Relaxed structures from a DFT study of Cl substituting for Al at the Σ3 (111)[1-10] symmetric tilt grain boundary in CsCl-type RuAl

They can include metastable forms and reference structures, such as a clean host or a free molecule. Learned potentials proposed many of the starting structures, and made any amorphous part.

A periodic cell (55 Al, 1 Cl and 56 Ru atoms), relaxed in r2SCAN with the first 20 atoms held:
112
Lattice="8.4373 0 0 4.2186 7.3069 0 0 0 24.9677" pbc="T T T"
Al 4.219 1.218 0
Al 8.437 1.218 0
Al 6.328 4.871 0
Al 10.547 4.871 0
Ru 2.109 0 1.16
Ru 6.328 0 1.16
Ru 4.219 3.653 1.16
Ru 8.437 3.653 1.16
Al 2.109 2.436 1.958
Al 6.328 2.436 1.958
Al 4.219 6.089 1.958
Al 8.437 6.089 1.958
Al 2.109 2.436 23.01
Al 6.328 2.436 23.01
Al 4.219 6.089 23.01
Al 8.437 6.089 23.01
Ru 2.109 0 23.808
Ru 6.328 0 23.808
Ru 4.219 3.653 23.808
Ru 8.437 3.653 23.808
Ru 4.218 1.217 2.608
Ru 8.437 1.217 2.609
Ru 6.327 4.871 2.609
Ru 10.547 4.871 2.609
Al 4.219 3.655 3.747
Al 6.326 7.305 3.747
Al 10.548 7.305 3.747
Al 8.437 3.653 3.756
Ru 2.111 2.434 4.486
Ru 6.327 2.435 4.486
Ru 4.219 6.089 4.494
Ru 8.437 6.091 4.486
Al 4.219 1.219 5.356
Al 8.437 1.222 5.359
Al 6.331 4.87 5.359
Al 10.543 4.87 5.359
Ru 2.123 0.009 6.235
Ru 6.315 0.009 6.235
Ru 4.218 3.639 6.234
Ru 8.438 3.655 6.253
Al 2.115 2.435 7.11
Al 6.322 2.436 7.109
Al 4.219 6.091 7.099
Al 8.437 6.097 7.108
Ru 8.437 1.237 7.999
Ru 6.343 4.866 7.999
Ru 10.531 4.867 7.999
Ru 4.218 1.221 8.106
Al 4.218 3.749 8.681
Al 6.245 7.264 8.683
Al 10.63 7.263 8.683
Al 8.438 3.654 8.767
Ru 2.149 2.421 9.877
Ru 6.285 2.422 9.872
Ru 4.218 6.093 9.894
Ru 8.435 6.141 9.865
Cl 4.231 1.19 10.442
Al 8.435 1.24 10.542
Al 6.346 4.87 10.541
Al 10.527 4.871 10.541
Ru 2.128 0.019 11.285
Ru 6.306 0.02 11.286
Ru 4.218 3.642 11.28
Ru 8.437 3.658 11.333
Al 4.218 6.094 12.464
Al 2.047 2.48 12.562
Al 6.39 2.482 12.563
Al 8.436 6.016 12.561
Ru 2.113 0.004 13.621
Ru 6.323 0.004 13.623
Ru 4.217 3.65 13.616
Ru 8.437 3.654 13.688
Al 4.218 1.222 14.432
Al 8.436 1.216 14.463
Al 6.323 4.873 14.46
Al 10.549 4.873 14.461
Ru 4.218 6.091 15.103
Ru 2.111 2.434 15.156
Ru 6.325 2.434 15.155
Ru 8.436 6.095 15.152
Al 2.111 0.003 16.222
Al 6.325 0.003 16.222
Al 4.218 3.652 16.219
Al 8.437 3.656 16.252
Ru 4.218 1.219 16.994
Ru 8.437 1.213 16.994
Ru 6.322 4.877 16.992
Ru 10.552 4.876 16.992
Al 2.108 2.437 17.856
Al 6.328 2.437 17.856
Al 4.218 6.09 17.851
Al 8.437 6.089 17.855
Ru 2.108 0 18.727
Ru 6.328 0 18.727
Ru 4.218 3.655 18.726
Ru 8.436 3.654 18.736
Al 4.218 1.218 19.615
Al 8.437 1.218 19.616
Al 6.327 4.871 19.615
Al 10.546 4.871 19.615
Ru 2.109 2.434 20.481
Ru 6.327 2.434 20.481
Ru 4.218 6.088 20.48
Ru 8.436 6.088 20.481
Al 4.218 3.652 21.218
Al 8.437 3.652 21.222
Al 6.328 7.306 21.218
Al 10.546 7.306 21.218
Ru 4.218 1.217 22.355
Ru 8.437 1.217 22.353
Ru 6.327 4.871 22.353
Ru 10.547 4.871 22.353

A periodic cell (55 Al, 1 Cl and 56 Ru atoms), relaxed in r2SCAN with the first 20 atoms held:
112
Lattice="8.4373 0 0 4.2186 7.3069 0 0 0 24.9677" pbc="T T T"
Al 4.219 1.218 0
Al 8.437 1.218 0
Al 6.328 4.871 0
Al 10.547 4.871 0
Ru 2.109 0 1.16
Ru 6.328 0 1.16
Ru 4.219 3.653 1.16
Ru 8.437 3.653 1.16
Al 2.109 2.436 1.958
Al 6.328 2.436 1.958
Al 4.219 6.089 1.958
Al 8.437 6.089 1.958
Al 2.109 2.436 23.01
Al 6.328 2.436 23.01
Al 4.219 6.089 23.01
Al 8.437 6.089 23.01
Ru 2.109 0 23.808
Ru 6.328 0 23.808
Ru 4.219 3.653 23.808
Ru 8.437 3.653 23.808
Ru 4.219 1.217 2.612
Ru 8.437 1.217 2.612
Ru 6.328 4.87 2.613
Ru 10.547 4.871 2.612
Al 4.221 3.653 3.741
Al 8.435 3.653 3.741
Al 6.328 7.302 3.741
Al 10.547 7.305 3.738
Ru 2.11 2.434 4.469
Ru 6.328 2.434 4.479
Ru 4.219 6.088 4.479
Ru 8.438 6.087 4.479
Al 4.219 1.216 5.328
Al 8.437 1.216 5.328
Al 6.328 4.87 5.339
Al 10.547 4.87 5.328
Ru 6.329 -0.001 6.221
Ru 4.226 3.657 6.226
Ru 8.431 3.657 6.227
Ru 6.328 7.299 6.225
Al 2.11 2.437 7.043
Al 6.328 2.436 7.101
Al 4.22 6.09 7.101
Al 8.438 6.09 7.101
Ru 4.214 1.222 7.924
Ru 8.443 1.222 7.924
Ru 10.547 4.867 7.924
Ru 6.329 4.872 7.966
Al 6.329 0.002 8.729
Al 4.228 3.66 8.745
Al 8.43 3.66 8.746
Al 6.329 7.299 8.743
Ru 2.111 2.437 9.711
Ru 6.33 2.461 9.791
Ru 4.242 6.078 9.793
Ru 8.416 6.077 9.792
Al 4.277 1.186 10.421
Al 8.382 1.187 10.422
Al 10.547 4.938 10.42
Al 6.329 4.87 10.562
Ru 6.33 0 11.364
Ru 2.11 0.066 11.363
Ru 4.16 3.62 11.366
Ru 8.501 3.619 11.369
Cl 2.11 2.435 12.013
Al 6.328 2.469 12.425
Al 4.247 6.076 12.429
Al 8.41 6.077 12.426
Ru 6.325 0.003 13.695
Ru 4.29 3.697 13.708
Ru 8.362 3.699 13.71
Ru 6.327 7.228 13.706
Al 4.183 1.241 14.479
Al 8.469 1.239 14.478
Al 10.546 4.836 14.478
Al 6.325 4.877 14.511
Ru 6.327 2.409 15.119
Ru 4.191 6.109 15.122
Ru 8.463 6.108 15.119
Ru 2.107 2.44 15.201
Al 2.108 0.004 16.27
Al 6.327 0.005 16.277
Al 4.217 3.658 16.271
Al 8.436 3.658 16.273
Ru 4.22 1.221 17.015
Ru 8.434 1.221 17.015
Ru 6.327 4.875 17.009
Ru 10.545 4.879 17.015
Al 2.108 2.439 17.87
Al 6.327 2.436 17.866
Al 4.215 6.094 17.866
Al 8.438 6.094 17.865
Ru 2.108 0 18.748
Ru 4.22 3.656 18.748
Ru 8.434 3.657 18.749
Ru 6.327 0.002 18.753
Al 4.216 1.22 19.63
Al 8.438 1.22 19.63
Al 6.327 4.873 19.631
Al 10.546 4.871 19.63
Ru 2.108 2.437 20.491
Ru 6.327 2.436 20.489
Ru 4.217 6.09 20.49
Ru 8.437 6.09 20.489
Al 2.109 0 21.23
Al 6.327 0 21.233
Al 4.218 3.653 21.23
Al 8.436 3.653 21.23
Ru 4.219 1.217 22.358
Ru 8.437 1.218 22.358
Ru 6.328 4.871 22.357
Ru 10.546 4.872 22.358

A slab (55 Al, 1 Cl and 56 Ru atoms, net moment 11.1 μB), relaxed in r2SCAN with the first 20 atoms held:
112
Lattice="8.4373 0 0 4.2186 7.3069 0 0 0 36.33" pbc="T T F"
Al 2.105 2.441 15.773
Al 6.323 2.441 15.773
Al 4.214 6.095 15.773
Al 8.433 6.095 15.773
Ru 2.105 0.006 16.574
Ru 6.323 0.006 16.574
Ru 4.214 3.659 16.574
Ru 8.433 3.659 16.574
Al 4.214 1.224 17.731
Al 8.433 1.224 17.731
Al 6.323 4.877 17.731
Al 10.542 4.877 17.731
Ru 2.105 0.006 18.892
Ru 6.323 0.006 18.892
Ru 4.214 3.659 18.892
Ru 8.433 3.659 18.892
Al 2.105 2.441 19.678
Al 6.323 2.441 19.678
Al 4.214 6.095 19.678
Al 8.433 6.095 19.678
Cl 6.322 4.877 5.245
Ru 6.324 0.005 6.604
Ru 4.523 3.836 6.6
Ru 8.123 3.836 6.601
Ru 6.328 6.955 6.6
Al 4.113 1.282 7.18
Al 8.536 1.28 7.181
Al 10.544 4.76 7.179
Ru 2.105 2.442 7.944
Ru 6.326 2.443 7.897
Ru 4.219 6.092 7.896
Ru 8.433 6.092 7.896
Al 6.324 0.006 9.025
Al 2.107 0.064 9.017
Al 4.165 3.63 9.017
Al 8.484 3.63 9.018
Ru 6.325 4.877 9.62
Ru 4.233 1.213 9.762
Ru 8.416 1.213 9.762
Ru 10.543 4.898 9.762
Al 2.106 2.442 10.616
Al 6.324 2.46 10.623
Al 4.231 6.086 10.623
Al 8.418 6.086 10.623
Ru 2.106 0.002 11.49
Ru 6.324 0.006 11.496
Ru 4.219 3.661 11.49
Ru 8.43 3.661 11.49
Al 6.324 4.877 12.329
Al 4.215 1.224 12.383
Al 8.433 1.224 12.384
Al 10.543 4.877 12.383
Ru 2.105 2.442 13.238
Ru 6.324 2.448 13.24
Ru 4.221 6.091 13.24
Ru 8.427 6.092 13.24
Al 2.105 0.005 13.983
Al 6.324 0.006 13.984
Al 4.215 3.659 13.983
Al 8.432 3.66 13.983
Ru 4.215 1.224 15.114
Ru 8.432 1.224 15.114
Ru 6.324 4.877 15.114
Ru 10.542 4.878 15.114
Ru 4.214 1.224 20.354
Ru 8.432 1.224 20.354
Ru 6.324 4.877 20.354
Ru 10.542 4.877 20.354
Al 2.105 0.005 21.483
Al 6.323 0.005 21.483
Al 4.214 3.659 21.483
Al 8.432 3.659 21.483
Ru 2.105 2.441 22.214
Ru 6.323 2.441 22.214
Ru 4.214 6.095 22.214
Ru 8.433 6.095 22.214
Al 4.214 1.224 23.08
Al 8.433 1.224 23.08
Al 6.323 4.877 23.08
Al 10.542 4.877 23.08
Ru 2.105 0.006 23.98
Ru 6.323 0.006 23.98
Ru 4.214 3.659 23.98
Ru 8.433 3.659 23.98
Al 2.105 2.441 24.809
Al 6.323 2.441 24.809
Al 4.214 6.094 24.809
Al 8.433 6.094 24.809
Ru 4.214 1.222 25.696
Ru 8.433 1.222 25.696
Ru 6.323 4.876 25.696
Ru 10.542 4.876 25.696
Al 2.105 0.004 26.571
Al 6.323 0.004 26.571
Al 4.214 3.658 26.571
Al 8.433 3.658 26.571
Ru 2.105 2.439 27.386
Ru 6.323 2.439 27.386
Ru 4.214 6.093 27.386
Ru 8.433 6.093 27.386
Al 4.214 1.222 28.25
Al 8.433 1.222 28.25
Al 6.323 4.875 28.25
Al 10.542 4.875 28.25
Ru 2.105 0.004 29.177
Ru 6.323 0.004 29.177
Ru 4.214 3.657 29.177
Ru 8.433 3.657 29.177
Al 2.105 2.438 29.836
Al 6.323 2.438 29.836
Al 4.214 6.091 29.836
Al 8.433 6.091 29.836

A slab (55 Al, 1 Cl and 56 Ru atoms, net moment 9 μB), relaxed in r2SCAN with the first 20 atoms held:
112
Lattice="8.4373 0 0 4.2186 7.3069 0 0 0 36.33" pbc="T T F"
Al 2.105 2.441 15.773
Al 6.323 2.441 15.773
Al 4.214 6.095 15.773
Al 8.433 6.095 15.773
Ru 2.105 0.006 16.574
Ru 6.323 0.006 16.574
Ru 4.214 3.659 16.574
Ru 8.433 3.659 16.574
Al 4.214 1.224 17.731
Al 8.433 1.224 17.731
Al 6.323 4.877 17.731
Al 10.542 4.877 17.731
Ru 2.105 0.006 18.892
Ru 6.323 0.006 18.892
Ru 4.214 3.659 18.892
Ru 8.433 3.659 18.892
Al 2.105 2.441 19.678
Al 6.323 2.441 19.678
Al 4.214 6.095 19.678
Al 8.433 6.095 19.678
Ru 4.048 3.62 6.49
Ru 8.267 3.621 6.49
Ru 6.489 7.274 6.49
Ru 10.708 7.274 6.49
Al 4.371 1.215 7.216
Al 8.589 1.216 7.216
Al 6.166 4.869 7.216
Al 10.386 4.869 7.216
Ru 2.21 2.453 7.918
Ru 6.428 2.453 7.918
Ru 4.109 6.106 7.918
Ru 8.328 6.106 7.918
Al 2.059 0.011 8.976
Al 6.278 0.011 8.976
Al 4.26 3.664 8.976
Al 8.478 3.664 8.976
Ru 4.206 1.226 9.762
Ru 8.425 1.226 9.762
Ru 6.331 4.88 9.763
Ru 10.55 4.88 9.762
Al 2.102 2.443 10.619
Al 6.321 2.443 10.618
Al 4.217 6.097 10.619
Al 8.435 6.097 10.618
Ru 2.103 0.005 11.483
Ru 6.322 0.005 11.483
Ru 4.215 3.659 11.483
Ru 8.434 3.659 11.483
Al 4.215 1.224 12.383
Al 8.434 1.224 12.383
Al 6.322 4.877 12.383
Al 10.541 4.877 12.383
Ru 2.107 2.442 13.242
Ru 6.325 2.442 13.241
Ru 4.212 6.095 13.242
Ru 8.431 6.095 13.241
Al 2.103 0.006 13.98
Al 6.322 0.006 13.98
Al 4.216 3.659 13.98
Al 8.434 3.659 13.979
Ru 4.213 1.224 15.11
Ru 8.432 1.224 15.11
Ru 6.324 4.877 15.11
Ru 10.543 4.877 15.11
Ru 4.214 1.225 20.357
Ru 8.434 1.225 20.358
Ru 6.324 4.878 20.353
Ru 10.543 4.877 20.357
Al 2.105 0.007 21.486
Al 6.324 0.006 21.483
Al 4.213 3.659 21.483
Al 8.435 3.659 21.486
Ru 2.105 2.442 22.223
Ru 6.325 2.444 22.213
Ru 4.216 6.096 22.213
Ru 8.432 6.095 22.213
Al 4.216 1.224 23.069
Al 8.433 1.224 23.073
Al 6.324 4.878 23.074
Al 10.543 4.88 23.069
Ru 2.107 0.011 23.989
Ru 6.324 0.007 23.982
Ru 4.212 3.658 23.981
Ru 8.437 3.659 23.988
Al 6.325 2.443 24.806
Al 4.215 6.097 24.806
Al 8.433 6.095 24.803
Al 2.105 2.443 24.858
Ru 4.215 1.224 25.673
Ru 8.434 1.225 25.68
Ru 6.321 4.877 25.683
Ru 10.543 4.879 25.674
Al 2.106 0.024 26.583
Al 6.317 0.003 26.566
Al 4.209 3.657 26.563
Al 8.448 3.652 26.582
Ru 6.328 2.47 27.379
Ru 4.24 6.085 27.379
Ru 8.391 6.072 27.379
Ru 2.117 2.448 27.465
Al 4.236 1.213 28.194
Al 8.369 1.188 28.194
Al 10.543 4.903 28.195
Al 6.335 4.886 28.322
Ru 4.226 3.666 29.139
Ru 2.101 0.134 29.204
Ru 8.539 3.592 29.203
Ru 10.493 7.286 29.153
Al 6.347 2.416 29.822
Al 4.205 6.127 29.821
Al 8.362 6.054 29.815
Cl 1.422 2.049 30.667

A slab (55 Al, 1 Cl and 56 Ru atoms, net moment 9 μB), relaxed in r2SCAN with the first 20 atoms held:
112
Lattice="8.4373 0 0 4.2186 7.3069 0 0 0 36.33" pbc="T T F"
Al 2.105 2.441 15.773
Al 6.323 2.441 15.773
Al 4.214 6.095 15.773
Al 8.433 6.095 15.773
Ru 2.105 0.006 16.574
Ru 6.323 0.006 16.574
Ru 4.214 3.659 16.574
Ru 8.433 3.659 16.574
Al 4.214 1.224 17.731
Al 8.433 1.224 17.731
Al 6.323 4.877 17.731
Al 10.542 4.877 17.731
Ru 2.105 0.006 18.892
Ru 6.323 0.006 18.892
Ru 4.214 3.659 18.892
Ru 8.433 3.659 18.892
Al 2.105 2.441 19.678
Al 6.323 2.441 19.678
Al 4.214 6.095 19.678
Al 8.433 6.095 19.678
Ru 4.048 3.619 6.49
Ru 8.267 3.619 6.49
Ru 6.489 7.273 6.49
Ru 10.708 7.273 6.49
Al 4.371 1.215 7.216
Al 8.589 1.215 7.216
Al 6.167 4.868 7.216
Al 10.386 4.868 7.216
Ru 2.21 2.452 7.919
Ru 6.428 2.452 7.918
Ru 4.109 6.105 7.918
Ru 8.328 6.105 7.918
Al 2.059 0.011 8.976
Al 6.278 0.011 8.976
Al 4.26 3.664 8.976
Al 8.479 3.664 8.976
Ru 4.206 1.226 9.762
Ru 8.425 1.226 9.763
Ru 6.332 4.88 9.763
Ru 10.55 4.88 9.763
Al 2.102 2.443 10.619
Al 6.321 2.443 10.619
Al 4.217 6.097 10.619
Al 8.436 6.097 10.619
Ru 2.104 0.006 11.483
Ru 6.322 0.006 11.483
Ru 4.215 3.659 11.483
Ru 8.434 3.659 11.483
Al 4.215 1.224 12.383
Al 8.434 1.224 12.383
Al 6.323 4.878 12.383
Al 10.541 4.878 12.383
Ru 2.107 2.442 13.242
Ru 6.326 2.442 13.241
Ru 4.212 6.096 13.242
Ru 8.431 6.096 13.242
Al 2.103 0.006 13.979
Al 6.322 0.006 13.98
Al 4.216 3.66 13.979
Al 8.434 3.66 13.979
Ru 4.213 1.224 15.11
Ru 8.432 1.224 15.11
Ru 6.324 4.878 15.11
Ru 10.543 4.877 15.111
Ru 6.324 4.878 20.348
Ru 4.211 1.226 20.358
Ru 8.436 1.226 20.357
Ru 10.542 4.875 20.358
Al 2.105 0.007 21.486
Al 6.324 0.005 21.482
Al 4.212 3.658 21.486
Al 8.435 3.658 21.486
Ru 2.105 2.441 22.23
Ru 6.324 2.444 22.209
Ru 4.216 6.094 22.209
Ru 8.431 6.094 22.209
Al 4.218 1.221 23.072
Al 8.429 1.221 23.072
Al 6.324 4.877 23.066
Al 10.542 4.881 23.072
Ru 2.105 0.011 23.99
Ru 6.324 0.006 23.977
Ru 4.21 3.657 23.989
Ru 8.438 3.657 23.989
Al 6.324 2.435 24.797
Al 4.208 6.099 24.796
Al 8.439 6.099 24.796
Al 2.105 2.442 24.885
Ru 4.205 1.229 25.678
Ru 8.442 1.229 25.678
Ru 6.324 4.878 25.672
Ru 10.542 4.868 25.678
Al 6.324 0.007 26.549
Al 2.105 0.04 26.572
Al 4.185 3.643 26.572
Al 8.462 3.643 26.572
Ru 6.324 2.489 27.36
Ru 4.254 6.072 27.36
Ru 8.393 6.072 27.36
Ru 2.105 2.441 27.645
Al 4.293 1.179 28.185
Al 8.354 1.179 28.184
Al 10.542 4.968 28.184
Al 6.324 4.878 28.324
Ru 2.105 0.041 29.141
Ru 6.323 0.006 29.144
Ru 4.185 3.642 29.14
Ru 8.462 3.642 29.141
Al 6.323 2.459 29.821
Al 4.231 6.085 29.819
Al 8.416 6.085 29.82
Cl 2.104 2.444 30.257

A slab (56 Al and 56 Ru atoms, net moment 2.5 μB), relaxed in r2SCAN with the first 20 atoms held:
112
Lattice="8.4373 0 0 4.2186 7.3069 0 0 0 36.33" pbc="T T F"
Al 2.105 2.441 15.773
Al 6.323 2.441 15.773
Al 4.214 6.095 15.773
Al 8.433 6.095 15.773
Ru 2.105 0.006 16.574
Ru 6.323 0.006 16.574
Ru 4.214 3.659 16.574
Ru 8.433 3.659 16.574
Al 4.214 1.224 17.731
Al 8.433 1.224 17.731
Al 6.323 4.877 17.731
Al 10.542 4.877 17.731
Ru 2.105 0.006 18.892
Ru 6.323 0.006 18.892
Ru 4.214 3.659 18.892
Ru 8.433 3.659 18.892
Al 2.105 2.441 19.678
Al 6.323 2.441 19.678
Al 4.214 6.095 19.678
Al 8.433 6.095 19.678
Al 6.324 4.877 4.747
Ru 5.008 4.119 6.704
Ru 7.639 4.119 6.704
Ru 6.323 6.396 6.704
Ru 6.323 0.007 6.813
Al 4.036 1.328 7.156
Al 8.611 1.328 7.156
Al 10.542 4.673 7.156
Ru 6.323 2.237 7.827
Ru 4.036 6.199 7.828
Ru 8.611 6.199 7.828
Ru 2.105 2.443 8.016
Al 2.105 0.068 8.994
Al 4.161 3.63 8.994
Al 8.486 3.63 8.994
Al 6.323 0.007 9.214
Ru 6.323 4.878 9.476
Ru 4.209 1.228 9.766
Ru 8.438 1.228 9.766
Ru 10.542 4.872 9.766
Al 6.323 2.46 10.601
Al 4.229 6.087 10.602
Al 8.417 6.087 10.602
Al 2.105 2.443 10.655
Ru 4.238 3.673 11.469
Ru 8.409 3.673 11.469
Ru 6.323 7.286 11.469
Ru 6.323 0.006 11.57
Al 6.323 4.878 12.323
Al 4.205 1.229 12.384
Al 8.442 1.229 12.384
Al 10.542 4.867 12.384
Ru 2.105 2.441 13.238
Ru 6.323 2.448 13.236
Ru 4.22 6.092 13.236
Ru 8.427 6.092 13.236
Al 2.105 0.001 13.974
Al 6.324 0.005 14.02
Al 4.218 3.661 13.974
Al 8.429 3.661 13.974
Ru 4.21 1.226 15.114
Ru 8.437 1.226 15.115
Ru 6.324 4.877 15.116
Ru 10.542 4.872 15.115
Ru 4.214 1.224 20.355
Ru 8.433 1.224 20.355
Ru 6.324 4.877 20.353
Ru 10.542 4.877 20.354
Al 2.105 0.005 21.484
Al 6.323 0.005 21.482
Al 4.214 3.659 21.484
Al 8.432 3.659 21.484
Ru 2.105 2.441 22.214
Ru 6.323 2.441 22.214
Ru 4.214 6.094 22.214
Ru 8.433 6.094 22.214
Al 4.214 1.223 23.08
Al 8.433 1.223 23.08
Al 6.323 4.877 23.08
Al 10.542 4.877 23.08
Ru 2.105 0.006 23.98
Ru 6.323 0.006 23.98
Ru 4.214 3.659 23.98
Ru 8.433 3.659 23.98
Al 2.105 2.441 24.809
Al 6.323 2.441 24.809
Al 4.214 6.094 24.809
Al 8.433 6.094 24.809
Ru 4.214 1.222 25.696
Ru 8.433 1.222 25.696
Ru 6.323 4.876 25.696
Ru 10.542 4.876 25.696
Al 2.105 0.004 26.571
Al 6.323 0.004 26.571
Al 4.214 3.658 26.571
Al 8.433 3.658 26.571
Ru 2.105 2.439 27.386
Ru 6.323 2.439 27.387
Ru 4.214 6.093 27.387
Ru 8.433 6.093 27.387
Al 4.214 1.222 28.25
Al 8.433 1.222 28.25
Al 6.323 4.875 28.25
Al 10.542 4.875 28.25
Ru 2.105 0.004 29.177
Ru 6.323 0.004 29.177
Ru 4.214 3.657 29.177
Ru 8.433 3.657 29.177
Al 2.105 2.438 29.836
Al 6.323 2.438 29.837
Al 4.214 6.091 29.837
Al 8.433 6.091 29.837
